Relaxed structures from a DFT study of SiMeCl3 adsorbed on bare C54-TiSi2(001)

They can include metastable forms and reference structures, such as a clean host or a free molecule. Learned potentials proposed many of the starting structures, and made any amorphous part.

A slab (CCl3H3Si65Ti32), relaxed in r2SCAN+rVV10 with the first 48 atoms held:
104
Lattice="12.5473 0 0 -1.763 12.492 0 0 0 27" pbc="T T F"
Si 4.962 0.254 5
Ti 2.242 0.781 5
Si 12.07 1.307 5
Si 9.447 1.816 5
Ti 6.727 2.342 5
Si 4.008 2.869 5
Si 1.384 3.377 5
Ti 11.212 3.904 5
Si 8.493 4.43 5
Si 5.869 4.939 5
Ti 3.15 5.465 5
Si 0.43 5.992 5
Si 10.354 6.5 5
Ti 7.635 7.027 5
Si 4.915 7.553 5
Si 2.292 8.062 5
Ti -0.428 8.588 5
Si 9.4 9.115 5
Si 6.776 9.623 5
Ti 4.057 10.15 5
Si 1.337 10.676 5
Si -1.286 11.184 5
Ti 8.542 11.711 5
Si 5.822 12.238 5
Ti 0 0 7.127
Si 9.828 0.527 7.127
Si 7.204 1.035 7.127
Ti 4.485 1.562 7.127
Si 1.765 2.088 7.127
Si 11.689 2.596 7.127
Ti 8.97 3.123 7.127
Si 6.25 3.65 7.127
Si 3.627 4.158 7.127
Ti 0.907 4.684 7.127
Si 10.735 5.211 7.127
Si 8.112 5.719 7.127
Ti 5.392 6.246 7.127
Si 2.673 6.773 7.127
Si 0.049 7.281 7.127
Ti 9.877 7.808 7.127
Si 7.157 8.334 7.127
Si 4.534 8.842 7.127
Ti 1.815 9.369 7.127
Si -0.905 9.896 7.127
Si 9.019 10.404 7.127
Ti 6.299 10.931 7.127
Si 3.58 11.457 7.127
Si 0.956 11.965 7.127
Ti 6.277 0.004 9.239
Si 4.487 5.176 9.246
Ti 8.075 9.371 9.242
Si 2.706 10.463 9.236
Si 3.535 0.575 9.287
Si 0.922 1.055 9.279
Ti 10.758 1.554 9.32
Si 8.062 2.057 9.253
Si 5.42 2.549 9.286
Ti 2.691 3.126 9.25
Si -0.027 3.648 9.298
Si 9.875 4.21 9.251
Ti 7.181 4.684 9.343
Si 1.864 5.695 9.322
Ti -0.876 6.238 9.336
Si 8.945 6.818 9.314
Si 6.3 7.303 9.256
Si 0.908 8.309 9.288
Si 10.819 8.813 9.269
Si 5.355 9.948 9.288
Ti 0.022 10.944 9.306
Si 9.867 11.427 9.255
Si 7.242 11.925 9.284
Ti 3.613 7.815 9.353
Si 10.211 3.043 11.296
Si 4.17 6.281 11.35
Si 3.134 9.387 11.328
Si 11.261 0.056 11.363
Ti 8.573 0.735 11.384
Si 5.83 1.206 11.442
Si 3.147 1.9 11.429
Si 7.66 3.144 11.377
Ti 5.002 3.861 11.386
Si 6.689 6.201 11.386
Si 11.104 7.616 11.379
Ti 5.795 8.639 11.379
Si 0.562 9.52 11.368
Ti 10.382 10.122 11.394
Si 7.662 10.583 11.443
Ti 2.197 11.762 11.402
Si -0.503 12.372 11.382
Ti 0.39 2.353 11.475
Si 2.256 4.341 11.452
Si -0.321 4.969 11.516
Ti 9.322 5.466 11.469
Ti 1.492 7.068 11.541
Si 8.491 8.193 11.464
Si 4.939 11.315 11.459
Si 11.759 4.854 13.811
Cl 1.898 7.225 13.799
Cl -0.361 2.72 14.029
Cl 9.605 5.125 14.034
C -0.226 5.474 15.467
H 0.837 5.282 15.603
H -0.401 6.547 15.553
H 11.749 4.951 16.237

A slab (CCl3H3Si65Ti32), relaxed in r2SCAN+rVV10 with the first 48 atoms held:
104
Lattice="12.5473 0 0 -1.763 12.492 0 0 0 27" pbc="T T F"
Si 4.962 0.254 5
Ti 2.242 0.781 5
Si 12.07 1.307 5
Si 9.447 1.816 5
Ti 6.727 2.342 5
Si 4.008 2.869 5
Si 1.384 3.377 5
Ti 11.212 3.904 5
Si 8.493 4.43 5
Si 5.869 4.939 5
Ti 3.15 5.465 5
Si 0.43 5.992 5
Si 10.354 6.5 5
Ti 7.635 7.027 5
Si 4.915 7.553 5
Si 2.292 8.062 5
Ti -0.428 8.588 5
Si 9.4 9.115 5
Si 6.776 9.623 5
Ti 4.057 10.15 5
Si 1.337 10.676 5
Si -1.286 11.184 5
Ti 8.542 11.711 5
Si 5.822 12.238 5
Ti 0 0 7.127
Si 9.828 0.527 7.127
Si 7.204 1.035 7.127
Ti 4.485 1.562 7.127
Si 1.765 2.088 7.127
Si 11.689 2.596 7.127
Ti 8.97 3.123 7.127
Si 6.25 3.65 7.127
Si 3.627 4.158 7.127
Ti 0.907 4.684 7.127
Si 10.735 5.211 7.127
Si 8.112 5.719 7.127
Ti 5.392 6.246 7.127
Si 2.673 6.773 7.127
Si 0.049 7.281 7.127
Ti 9.877 7.808 7.127
Si 7.157 8.334 7.127
Si 4.534 8.842 7.127
Ti 1.815 9.369 7.127
Si -0.905 9.896 7.127
Si 9.019 10.404 7.127
Ti 6.299 10.931 7.127
Si 3.58 11.457 7.127
Si 0.956 11.965 7.127
Ti 2.716 3.111 9.244
Si 6.297 7.319 9.248
Ti 8.073 9.38 9.223
Si 9.87 11.431 9.227
Ti 4.503 12.486 9.241
Si 3.541 0.567 9.285
Si 0.926 1.05 9.274
Si 8.052 2.046 9.28
Si 5.441 2.545 9.285
Si -0.02 3.629 9.288
Si 9.886 4.198 9.301
Ti 7.189 4.686 9.344
Si 4.494 5.18 9.253
Si 1.854 5.654 9.286
Ti -0.865 6.237 9.308
Si 8.933 6.825 9.314
Ti 3.589 7.806 9.347
Si 0.897 8.322 9.264
Si 10.806 8.837 9.253
Si 5.349 9.942 9.289
Si 2.727 10.439 9.256
Ti 0.039 10.92 9.302
Si 7.229 11.94 9.307
Ti 10.745 1.587 9.401
Si 11.275 0.028 11.301
Si 6.64 6.192 11.346
Si 11.141 7.661 11.348
Si 5.82 1.218 11.432
Si 3.187 1.926 11.441
Si 7.742 3.198 11.373
Ti 5.022 3.867 11.385
Si -0.315 4.827 11.384
Si 4.101 6.285 11.381
Ti 1.423 6.986 11.36
Si 8.485 8.222 11.431
Ti 5.785 8.629 11.392
Si 3.088 9.331 11.391
Si 0.547 9.461 11.394
Ti 10.36 10.134 11.385
Si 7.646 10.584 11.425
Si 4.93 11.27 11.443
Ti 2.191 11.753 11.395
Si -0.49 12.314 11.354
Ti 8.54 0.712 11.486
Ti 0.489 2.311 11.491
Si 2.304 4.321 11.461
Ti 9.374 5.561 11.546
Si 10.284 3.091 11.589
Cl 9.249 5.718 13.834
Si 10.474 2.503 13.863
Cl 9.233 0.719 14.001
Cl 0.012 1.898 14.025
C 10.215 3.207 15.562
H 9.172 3.486 15.701
H 10.834 4.093 15.701
H 10.495 2.446 16.295

A slab (CCl3H3Si65Ti32), relaxed in r2SCAN+rVV10 with the first 48 atoms held:
104
Lattice="12.5473 0 0 -1.763 12.492 0 0 0 27" pbc="T T F"
Si 4.962 0.254 5
Ti 2.242 0.781 5
Si 12.07 1.307 5
Si 9.447 1.816 5
Ti 6.727 2.342 5
Si 4.008 2.869 5
Si 1.384 3.377 5
Ti 11.212 3.904 5
Si 8.493 4.43 5
Si 5.869 4.939 5
Ti 3.15 5.465 5
Si 0.43 5.992 5
Si 10.354 6.5 5
Ti 7.635 7.027 5
Si 4.915 7.553 5
Si 2.292 8.062 5
Ti -0.428 8.588 5
Si 9.4 9.115 5
Si 6.776 9.623 5
Ti 4.057 10.15 5
Si 1.337 10.676 5
Si -1.286 11.184 5
Ti 8.542 11.711 5
Si 5.822 12.238 5
Ti 0 0 7.127
Si 9.828 0.527 7.127
Si 7.204 1.035 7.127
Ti 4.485 1.562 7.127
Si 1.765 2.088 7.127
Si 11.689 2.596 7.127
Ti 8.97 3.123 7.127
Si 6.25 3.65 7.127
Si 3.627 4.158 7.127
Ti 0.907 4.684 7.127
Si 10.735 5.211 7.127
Si 8.112 5.719 7.127
Ti 5.392 6.246 7.127
Si 2.673 6.773 7.127
Si 0.049 7.281 7.127
Ti 9.877 7.808 7.127
Si 7.157 8.334 7.127
Si 4.534 8.842 7.127
Ti 1.815 9.369 7.127
Si -0.905 9.896 7.127
Si 9.019 10.404 7.127
Ti 6.299 10.931 7.127
Si 3.58 11.457 7.127
Si 0.956 11.965 7.127
Ti 6.275 0.003 9.25
Si 9.865 4.211 9.239
Ti -0.877 6.247 9.245
Ti 8.083 9.37 9.244
Si 9.892 11.399 9.238
Si 3.538 0.581 9.296
Si 0.909 1.068 9.276
Ti 10.759 1.557 9.346
Si 8.06 2.058 9.277
Si 5.432 2.543 9.296
Ti 2.695 3.12 9.25
Si -0.034 3.697 9.316
Ti 7.175 4.688 9.337
Si 4.48 5.174 9.264
Si 1.853 5.665 9.292
Si 8.929 6.829 9.28
Si 6.298 7.316 9.264
Si 0.909 8.298 9.263
Si 10.823 8.79 9.284
Si 5.353 9.951 9.292
Si 2.726 10.442 9.264
Ti 0.032 10.928 9.338
Si 7.24 11.919 9.312
Ti 3.603 7.808 9.355
Si 10.228 3.12 11.331
Si 9.53 12.481 11.33
Ti 8.638 0.769 11.44
Ti 0.331 2.364 11.445
Si 7.707 3.208 11.396
Ti 5.017 3.853 11.398
Ti 9.327 5.525 11.375
Si 6.653 6.199 11.398
Si 4.143 6.284 11.398
Ti 1.442 6.977 11.389
Ti 5.76 8.636 11.388
Si 3.062 9.331 11.398
Si 0.552 9.415 11.395
Ti 10.418 10.088 11.388
Ti 2.193 11.763 11.397
Si -0.497 12.416 11.39
Si 5.876 1.185 11.472
Si 3.093 1.939 11.478
Si 2.249 4.299 11.469
Si -0.485 5.083 11.48
Si 11.24 7.437 11.458
Si 8.505 8.18 11.457
Si 7.677 10.54 11.474
Si 4.969 11.319 11.471
H 10.181 4.352 13.993
Cl 9.229 0.832 14.167
Cl -0.096 2.021 14.175
Si 10.56 2.18 15.022
C 9.964 3.912 14.97
H 8.89 3.953 15.157
H 10.489 4.487 15.736
Cl 10.779 1.519 16.932

A slab (CCl3H3Si65Ti32), relaxed in r2SCAN+rVV10 with the first 48 atoms held:
104
Lattice="12.5473 0 0 -1.763 12.492 0 0 0 27" pbc="T T F"
Si 4.962 0.254 5
Ti 2.242 0.781 5
Si 12.07 1.307 5
Si 9.447 1.816 5
Ti 6.727 2.342 5
Si 4.008 2.869 5
Si 1.384 3.377 5
Ti 11.212 3.904 5
Si 8.493 4.43 5
Si 5.869 4.939 5
Ti 3.15 5.465 5
Si 0.43 5.992 5
Si 10.354 6.5 5
Ti 7.635 7.027 5
Si 4.915 7.553 5
Si 2.292 8.062 5
Ti -0.428 8.588 5
Si 9.4 9.115 5
Si 6.776 9.623 5
Ti 4.057 10.15 5
Si 1.337 10.676 5
Si -1.286 11.184 5
Ti 8.542 11.711 5
Si 5.822 12.238 5
Ti 0 0 7.127
Si 9.828 0.527 7.127
Si 7.204 1.035 7.127
Ti 4.485 1.562 7.127
Si 1.765 2.088 7.127
Si 11.689 2.596 7.127
Ti 8.97 3.123 7.127
Si 6.25 3.65 7.127
Si 3.627 4.158 7.127
Ti 0.907 4.684 7.127
Si 10.735 5.211 7.127
Si 8.112 5.719 7.127
Ti 5.392 6.246 7.127
Si 2.673 6.773 7.127
Si 0.049 7.281 7.127
Ti 9.877 7.808 7.127
Si 7.157 8.334 7.127
Si 4.534 8.842 7.127
Ti 1.815 9.369 7.127
Si -0.905 9.896 7.127
Si 9.019 10.404 7.127
Ti 6.299 10.931 7.127
Si 3.58 11.457 7.127
Si 0.956 11.965 7.127
Si 0.896 1.087 9.24
Ti 2.701 3.123 9.245
Ti 11.661 6.246 9.244
Si 0.923 8.276 9.238
Ti 8.09 9.371 9.249
Si 3.544 0.573 9.316
Ti 10.753 1.565 9.337
Si 8.059 2.05 9.264
Si 5.431 2.541 9.292
Si -0.04 3.705 9.281
Si 9.876 4.193 9.264
Si 4.487 5.175 9.263
Si 1.853 5.666 9.283
Si 8.931 6.828 9.291
Si 6.305 7.318 9.264
Ti 3.611 7.805 9.338
Si 10.818 8.796 9.312
Si 5.353 9.949 9.296
Si 2.723 10.437 9.275
Ti 0.027 10.926 9.345
Si 9.875 11.427 9.277
Si 7.247 11.912 9.296
Ti 4.51 12.489 9.25
Ti 7.181 4.685 9.355
Si 0.56 9.357 11.329
Si -0.505 12.487 11.332
Si 11.284 0.084 11.396
Ti 8.595 0.73 11.399
Ti 0.358 2.401 11.377
Si 10.232 3.075 11.398
Si 7.721 3.16 11.398
Ti 5.02 3.854 11.388
Ti 9.338 5.513 11.388
Si 6.64 6.208 11.398
Si 4.13 6.292 11.395
Ti 1.448 6.965 11.388
Ti 5.771 8.639 11.397
Si 3.081 9.293 11.39
Ti 10.452 10.137 11.44
Ti 2.146 11.733 11.445
Si 5.827 1.175 11.469
Si 3.093 1.959 11.48
Si 2.271 4.314 11.457
Si -0.464 5.056 11.457
Si 11.255 7.416 11.473
Si 8.546 8.195 11.47
Si 7.69 10.553 11.471
Si 4.908 11.308 11.478
H 1.319 1.267 14.012
Cl 11.041 10.194 14.158
Cl 1.718 11.379 14.172
C 0.993 0.794 14.942
H -0.096 0.83 15.004
Si -0.178 11.551 15.006
H 1.423 1.342 15.782
Cl 0.031 10.897 16.92

A slab (CCl3H3Si65Ti32), relaxed in r2SCAN+rVV10 with the first 48 atoms held:
104
Lattice="12.5473 0 0 -1.763 12.492 0 0 0 27" pbc="T T F"
Si 4.962 0.254 5
Ti 2.242 0.781 5
Si 12.07 1.307 5
Si 9.447 1.816 5
Ti 6.727 2.342 5
Si 4.008 2.869 5
Si 1.384 3.377 5
Ti 11.212 3.904 5
Si 8.493 4.43 5
Si 5.869 4.939 5
Ti 3.15 5.465 5
Si 0.43 5.992 5
Si 10.354 6.5 5
Ti 7.635 7.027 5
Si 4.915 7.553 5
Si 2.292 8.062 5
Ti -0.428 8.588 5
Si 9.4 9.115 5
Si 6.776 9.623 5
Ti 4.057 10.15 5
Si 1.337 10.676 5
Si -1.286 11.184 5
Ti 8.542 11.711 5
Si 5.822 12.238 5
Ti 0 0 7.127
Si 9.828 0.527 7.127
Si 7.204 1.035 7.127
Ti 4.485 1.562 7.127
Si 1.765 2.088 7.127
Si 11.689 2.596 7.127
Ti 8.97 3.123 7.127
Si 6.25 3.65 7.127
Si 3.627 4.158 7.127
Ti 0.907 4.684 7.127
Si 10.735 5.211 7.127
Si 8.112 5.719 7.127
Ti 5.392 6.246 7.127
Si 2.673 6.773 7.127
Si 0.049 7.281 7.127
Ti 9.877 7.808 7.127
Si 7.157 8.334 7.127
Si 4.534 8.842 7.127
Ti 1.815 9.369 7.127
Si -0.905 9.896 7.127
Si 9.019 10.404 7.127
Ti 6.299 10.931 7.127
Si 3.58 11.457 7.127
Si 0.956 11.965 7.127
Si 5.381 2.649 9.24
Ti 7.185 4.685 9.246
Ti 3.598 7.808 9.244
Si 5.408 9.838 9.238
Ti 0.027 10.933 9.25
Si 3.575 0.497 9.277
Si 0.947 0.981 9.296
Ti 10.758 1.558 9.25
Si 8.029 2.135 9.316
Ti 2.691 3.127 9.337
Si -0.005 3.612 9.264
Si 9.915 4.103 9.293
Si 4.445 5.268 9.28
Si 1.812 5.755 9.263
Si 8.971 6.737 9.263
Si 6.338 7.228 9.284
Si 0.868 8.389 9.292
Si 10.789 8.88 9.264
Ti 8.095 9.366 9.337
Si 2.755 10.357 9.312
Si 9.837 11.511 9.296
Si 7.208 11.998 9.275
Ti 4.511 12.488 9.346
Ti -0.882 6.246 9.355
Si 5.743 1.56 11.333
Si 5.045 10.919 11.329
Ti 8.394 0.802 11.443
Si 3.223 1.645 11.397
Ti 0.532 2.291 11.398
Ti 4.842 3.965 11.374
Si 2.168 4.637 11.397
Si -0.342 4.722 11.398
Ti 9.504 5.415 11.389
Ti 1.275 7.075 11.388
Si 11.125 7.769 11.398
Si 8.614 7.854 11.395
Ti 5.933 8.527 11.388
Ti 10.255 10.201 11.398
Si 7.565 10.854 11.389
Ti 2.39 11.698 11.439
Si 11.155 0.378 11.478
Si 10.311 2.737 11.469
Si 7.577 3.521 11.482
Si 6.755 5.875 11.458
Si 4.02 6.619 11.457
Si 3.193 8.978 11.474
Si 0.483 9.757 11.471
Si -0.372 12.115 11.472
H 5.61 2.742 14.004
Cl 7.964 0.448 14.176
Cl 2.978 11.749 14.17
Si 6.078 0.592 15.035
C 5.477 2.321 15.003
H 4.422 2.363 15.277
H 6.061 2.912 15.711
Cl 4.547 12.402 16.936

A slab (CCl3H3Si65Ti32), relaxed in r2SCAN+rVV10 with the first 48 atoms held:
104
Lattice="12.5473 0 0 -1.763 12.492 0 0 0 27" pbc="T T F"
Si 4.962 0.254 5
Ti 2.242 0.781 5
Si 12.07 1.307 5
Si 9.447 1.816 5
Ti 6.727 2.342 5
Si 4.008 2.869 5
Si 1.384 3.377 5
Ti 11.212 3.904 5
Si 8.493 4.43 5
Si 5.869 4.939 5
Ti 3.15 5.465 5
Si 0.43 5.992 5
Si 10.354 6.5 5
Ti 7.635 7.027 5
Si 4.915 7.553 5
Si 2.292 8.062 5
Ti -0.428 8.588 5
Si 9.4 9.115 5
Si 6.776 9.623 5
Ti 4.057 10.15 5
Si 1.337 10.676 5
Si -1.286 11.184 5
Ti 8.542 11.711 5
Si 5.822 12.238 5
Ti 0 0 7.127
Si 9.828 0.527 7.127
Si 7.204 1.035 7.127
Ti 4.485 1.562 7.127
Si 1.765 2.088 7.127
Si 11.689 2.596 7.127
Ti 8.97 3.123 7.127
Si 6.25 3.65 7.127
Si 3.627 4.158 7.127
Ti 0.907 4.684 7.127
Si 10.735 5.211 7.127
Si 8.112 5.719 7.127
Ti 5.392 6.246 7.127
Si 2.673 6.773 7.127
Si 0.049 7.281 7.127
Ti 9.877 7.808 7.127
Si 7.157 8.334 7.127
Si 4.534 8.842 7.127
Ti 1.815 9.369 7.127
Si -0.905 9.896 7.127
Si 9.019 10.404 7.127
Ti 6.299 10.931 7.127
Si 3.58 11.457 7.127
Si 0.956 11.965 7.127
Ti 6.27 0 9.247
Si 8.076 2.032 9.241
Ti 2.697 3.125 9.249
Si 6.286 7.338 9.238
Ti 8.092 9.37 9.243
Si 3.539 0.581 9.291
Si 0.912 1.072 9.264
Ti 10.764 1.56 9.341
Si 5.426 2.549 9.31
Si -0.041 3.704 9.295
Si 9.879 4.191 9.276
Ti 7.182 4.681 9.346
Si 4.485 5.179 9.272
Si 1.853 5.665 9.295
Ti 11.665 6.244 9.251
Si 8.935 6.822 9.31
Ti 3.597 7.811 9.336
Si 0.903 8.297 9.264
Si 10.823 8.789 9.291
Si 5.353 9.95 9.288
Si 2.722 10.438 9.264
Si 9.878 11.422 9.263
Si 7.246 11.911 9.285
Ti 0.026 10.93 9.355
Si 7.715 3.114 11.337
Si 6.642 6.239 11.322
Si 11.285 0.045 11.395
Ti 8.604 0.719 11.388
Ti 0.376 2.393 11.395
Si 10.236 3.055 11.399
Ti 5.056 3.89 11.432
Ti 9.3 5.494 11.434
Si 4.122 6.321 11.385
Ti 1.437 6.974 11.397
Ti 5.758 8.64 11.391
Si 3.08 9.322 11.398
Si 0.568 9.407 11.4
Ti 10.416 10.102 11.388
Ti 2.182 11.759 11.388
Si -0.516 12.453 11.398
Si 5.861 1.173 11.476
Si 3.149 1.948 11.47
Si 2.297 4.303 11.473
Si -0.489 5.063 11.48
Si 11.218 7.423 11.47
Si 8.498 8.2 11.469
Si 7.671 10.555 11.461
Si 4.928 11.303 11.463
Cl 5.606 3.993 14.178
Cl 8.798 5.247 14.182
Cl 6.18 7.222 14.881
Si 6.917 5.339 15.048
C 7.103 4.851 16.808
H 7.502 3.838 16.876
H 6.133 4.886 17.306
H 7.785 5.537 17.312

A slab (CCl3H3Si65Ti32), relaxed in r2SCAN+rVV10 with the first 48 atoms held:
104
Lattice="12.5473 0 0 -1.763 12.492 0 0 0 27" pbc="T T F"
Si 4.962 0.254 5
Ti 2.242 0.781 5
Si 12.07 1.307 5
Si 9.447 1.816 5
Ti 6.727 2.342 5
Si 4.008 2.869 5
Si 1.384 3.377 5
Ti 11.212 3.904 5
Si 8.493 4.43 5
Si 5.869 4.939 5
Ti 3.15 5.465 5
Si 0.43 5.992 5
Si 10.354 6.5 5
Ti 7.635 7.027 5
Si 4.915 7.553 5
Si 2.292 8.062 5
Ti -0.428 8.588 5
Si 9.4 9.115 5
Si 6.776 9.623 5
Ti 4.057 10.15 5
Si 1.337 10.676 5
Si -1.286 11.184 5
Ti 8.542 11.711 5
Si 5.822 12.238 5
Ti 0 0 7.127
Si 9.828 0.527 7.127
Si 7.204 1.035 7.127
Ti 4.485 1.562 7.127
Si 1.765 2.088 7.127
Si 11.689 2.596 7.127
Ti 8.97 3.123 7.127
Si 6.25 3.65 7.127
Si 3.627 4.158 7.127
Ti 0.907 4.684 7.127
Si 10.735 5.211 7.127
Si 8.112 5.719 7.127
Ti 5.392 6.246 7.127
Si 2.673 6.773 7.127
Si 0.049 7.281 7.127
Ti 9.877 7.808 7.127
Si 7.157 8.334 7.127
Si 4.534 8.842 7.127
Ti 1.815 9.369 7.127
Si -0.905 9.896 7.127
Si 9.019 10.404 7.127
Ti 6.299 10.931 7.127
Si 3.58 11.457 7.127
Si 0.956 11.965 7.127
Ti 10.743 1.573 9.224
Si -0.007 3.624 9.227
Ti 7.173 4.679 9.241
Ti 3.623 7.796 9.244
Si 7.205 12.003 9.248
Si 3.567 0.514 9.263
Si 0.929 1.03 9.253
Si 8.019 2.134 9.289
Si 5.397 2.632 9.256
Ti 2.709 3.113 9.302
Si 9.899 4.133 9.307
Si 4.447 5.252 9.286
Si 1.833 5.734 9.274
Si 8.959 6.731 9.281
Si 6.348 7.229 9.285
Si 0.887 8.314 9.288
Si 10.793 8.883 9.301
Ti 8.096 9.371 9.344
Si 5.402 9.864 9.253
Si 2.761 10.338 9.286
Ti 0.043 10.921 9.307
Si 9.841 11.509 9.314
Ti 4.497 12.49 9.347
Ti 11.652 6.271 9.401
Si -0.367 4.712 11.302
Si 7.548 10.876 11.346
Si -0.501 12.344 11.347
Si 11.155 0.414 11.431
Ti 8.455 0.822 11.392
Si 5.757 1.523 11.391
Si 3.216 1.653 11.394
Ti 0.483 2.326 11.385
Si 10.315 2.777 11.425
Si 7.601 3.461 11.442
Ti 4.861 3.946 11.395
Si 2.179 4.507 11.354
Si 6.725 5.902 11.431
Si 4.094 6.611 11.441
Si 8.649 7.883 11.374
Ti 5.928 8.552 11.385
Si 0.59 9.512 11.385
Si 5.008 10.97 11.381
Ti 2.329 11.671 11.359
Ti 9.446 5.396 11.486
Ti 1.396 6.995 11.491
Si 3.21 9.005 11.461
Ti 10.28 10.245 11.548
Si 11.19 7.775 11.59
Cl 10.155 10.407 13.836
Si 11.373 7.189 13.866
Cl 10.134 5.403 14.003
Cl 0.913 6.586 14.026
C 11.114 7.892 15.566
H 10.07 8.171 15.705
H -0.814 8.777 15.71
H 11.391 7.129 16.297

A slab (CCl3H3Si65Ti32), relaxed in rev-vdW-DF2 with the first 48 atoms held:
104
Lattice="12.6175 0 0 -1.7729 12.5619 0 0 0 27.1512" pbc="T T F"
Si 4.99 0.255 5.028
Ti 2.255 0.785 5.028
Si 12.138 1.314 5.028
Si 9.5 1.826 5.028
Ti 6.765 2.355 5.028
Si 4.03 2.885 5.028
Si 1.392 3.396 5.028
Ti 11.275 3.926 5.028
Si 8.541 4.455 5.028
Si 5.902 4.967 5.028
Ti 3.168 5.496 5.028
Si 0.432 6.026 5.028
Si 10.412 6.536 5.028
Ti 7.678 7.066 5.028
Si 4.942 7.595 5.028
Si 2.305 8.107 5.028
Ti -0.43 8.636 5.028
Si 9.453 9.166 5.028
Si 6.814 9.677 5.028
Ti 4.08 10.207 5.028
Si 1.344 10.736 5.028
Si -1.293 11.247 5.028
Ti 8.59 11.777 5.028
Si 5.855 12.306 5.028
Ti 0 0 7.167
Si 9.883 0.53 7.167
Si 7.244 1.041 7.167
Ti 4.51 1.571 7.167
Si 1.775 2.1 7.167
Si 11.755 2.611 7.167
Ti 9.02 3.141 7.167
Si 6.285 3.67 7.167
Si 3.647 4.181 7.167
Ti 0.912 4.71 7.167
Si 10.795 5.24 7.167
Si 8.157 5.751 7.167
Ti 5.422 6.281 7.167
Si 2.688 6.811 7.167
Si 0.049 7.322 7.167
Ti 9.932 7.852 7.167
Si 7.197 8.381 7.167
Si 4.559 8.892 7.167
Ti 1.825 9.421 7.167
Si -0.91 9.951 7.167
Si 9.069 10.462 7.167
Ti 6.334 10.992 7.167
Si 3.6 11.521 7.167
Si 0.961 12.032 7.167
Ti 6.31 0.002 9.302
Si 3.564 0.581 9.343
Si 0.91 1.069 9.33
Si 8.108 2.077 9.33
Si 5.454 2.56 9.345
Ti 2.711 3.137 9.303
Si 9.918 4.227 9.294
Si 4.509 5.209 9.317
Si 1.857 5.699 9.342
Ti -0.882 6.282 9.296
Si 8.986 6.863 9.332
Si 6.331 7.349 9.316
Si 0.918 8.351 9.315
Si 10.877 8.841 9.332
Ti 8.128 9.421 9.296
Si 5.39 10.002 9.341
Si 2.739 10.494 9.316
Si 9.953 11.469 9.29
Ti 10.819 1.565 9.386
Si -0.026 3.715 9.368
Ti 7.215 4.715 9.377
Ti 3.624 7.852 9.399
Ti 0.033 10.989 9.382
Si 7.273 11.99 9.363
Si 11.348 0.004 11.391
Si 10.289 3.11 11.394
Ti 9.391 5.546 11.434
Ti 1.444 7.024 11.442
Ti 5.804 8.677 11.442
Ti 10.469 10.151 11.441
Ti 2.213 11.821 11.449
Ti 8.677 0.783 11.498
Si 5.888 1.205 11.53
Si 3.129 1.933 11.538
Ti 0.336 2.371 11.503
Si 7.736 3.252 11.459
Ti 5.036 3.881 11.453
Si 2.241 4.329 11.532
Si -0.474 5.11 11.543
Si 6.701 6.208 11.465
Si 4.159 6.337 11.464
Si 11.289 7.491 11.519
Si 8.57 8.213 11.518
Si 3.09 9.366 11.463
Si 0.551 9.488 11.46
Si 7.709 10.606 11.538
Si 5.016 11.371 11.533
Si -0.491 12.467 11.458
H 10.564 4.574 14.149
Cl 9.256 0.835 14.172
Cl -0.102 2.055 14.183
H 8.904 4.003 14.527
C 9.952 3.998 14.864
Si 10.579 2.26 14.977
H 10.023 4.465 15.857
Cl 10.783 1.657 16.927

A slab (CCl3H3Si65Ti32), relaxed in vdW-DF2 with the first 48 atoms held:
104
Lattice="12.8861 0 0 -1.8106 12.8293 0 0 0 27.729" pbc="T T F"
Si 5.096 0.261 5.135
Ti 2.303 0.802 5.135
Si 12.396 1.342 5.135
Si 9.702 1.865 5.135
Ti 6.909 2.405 5.135
Si 4.116 2.946 5.135
Si 1.421 3.468 5.135
Ti 11.515 4.009 5.135
Si 8.722 4.55 5.135
Si 6.028 5.072 5.135
Ti 3.235 5.613 5.135
Si 0.442 6.154 5.135
Si 10.634 6.676 5.135
Ti 7.841 7.217 5.135
Si 5.048 7.757 5.135
Si 2.354 8.28 5.135
Ti -0.44 8.82 5.135
Si 9.654 9.361 5.135
Si 6.959 9.883 5.135
Ti 4.166 10.424 5.135
Si 1.373 10.964 5.135
Si -1.321 11.486 5.135
Ti 8.773 12.027 5.135
Si 5.979 12.568 5.135
Ti 0 0 7.319
Si 10.093 0.541 7.319
Si 7.399 1.063 7.319
Ti 4.606 1.604 7.319
Si 1.813 2.144 7.319
Si 12.005 2.666 7.319
Ti 9.212 3.207 7.319
Si 6.419 3.749 7.319
Si 3.725 4.27 7.319
Ti 0.931 4.811 7.319
Si 11.025 5.352 7.319
Si 8.331 5.873 7.319
Ti 5.538 6.415 7.319
Si 2.745 6.956 7.319
Si 0.05 7.478 7.319
Ti 10.144 8.019 7.319
Si 7.35 8.559 7.319
Si 4.656 9.081 7.319
Ti 1.864 9.622 7.319
Si -0.929 10.163 7.319
Si 9.262 10.685 7.319
Ti 6.469 11.226 7.319
Si 3.677 11.766 7.319
Si 0.982 12.288 7.319
Si 10.015 4.324 9.447
Si 4.673 5.298 9.435
Si 2.733 10.733 9.43
Si 10.271 11.713 9.45
Si 3.615 0.631 9.474
Si 0.925 1.012 9.547
Ti 11.05 1.604 9.508
Si 5.602 2.576 9.478
Si 0.127 3.705 9.508
Si 1.755 5.906 9.488
Si 9.117 7.033 9.509
Si 6.478 7.437 9.534
Ti 3.702 8.017 9.536
Si 0.921 8.597 9.529
Si 11.168 9.012 9.514
Si 5.645 10.128 9.49
Si 7.273 12.334 9.511
Si 8.285 2.193 9.555
Ti 2.776 3.237 9.582
Ti 7.334 4.832 9.576
Ti 11.969 6.381 9.581
Ti 8.316 9.662 9.58
Ti 0.071 11.204 9.573
Ti 4.626 12.801 9.575
Si 11.339 3.686 11.34
Si 8.938 12.35 11.335
Si 3.432 5.941 11.444
Si 3.942 10.054 11.448
Ti 5.127 3.924 11.576
Ti 9.621 5.68 11.599
Ti 1.198 7.155 11.634
Ti 6.208 8.885 11.637
Ti 10.673 10.371 11.615
Ti 2.272 12.098 11.565
Ti 8.575 0.832 11.704
Si 5.841 1.443 11.717
Si 3.358 1.741 11.716
Ti 0.623 2.381 11.678
Si 8.14 3.445 11.694
Si -0.715 12.604 11.687
Si 6.148 6.306 11.758
Si 11.382 7.894 11.755
Si 8.908 8.156 11.754
Si 1.241 9.726 11.752
Si 2.616 3.849 12.517
Si -0.805 5.757 12.517
Si 8.214 10.285 12.536
Si 4.776 12.149 12.478
H 9.989 4.154 14.494
Cl 9.228 0.827 14.601
Cl 12.527 1.745 14.627
C 10.141 3.825 15.524
Si 10.668 2.044 15.55
H 10.909 4.449 15.985
H 9.205 3.935 16.076
Cl 10.841 1.322 17.48
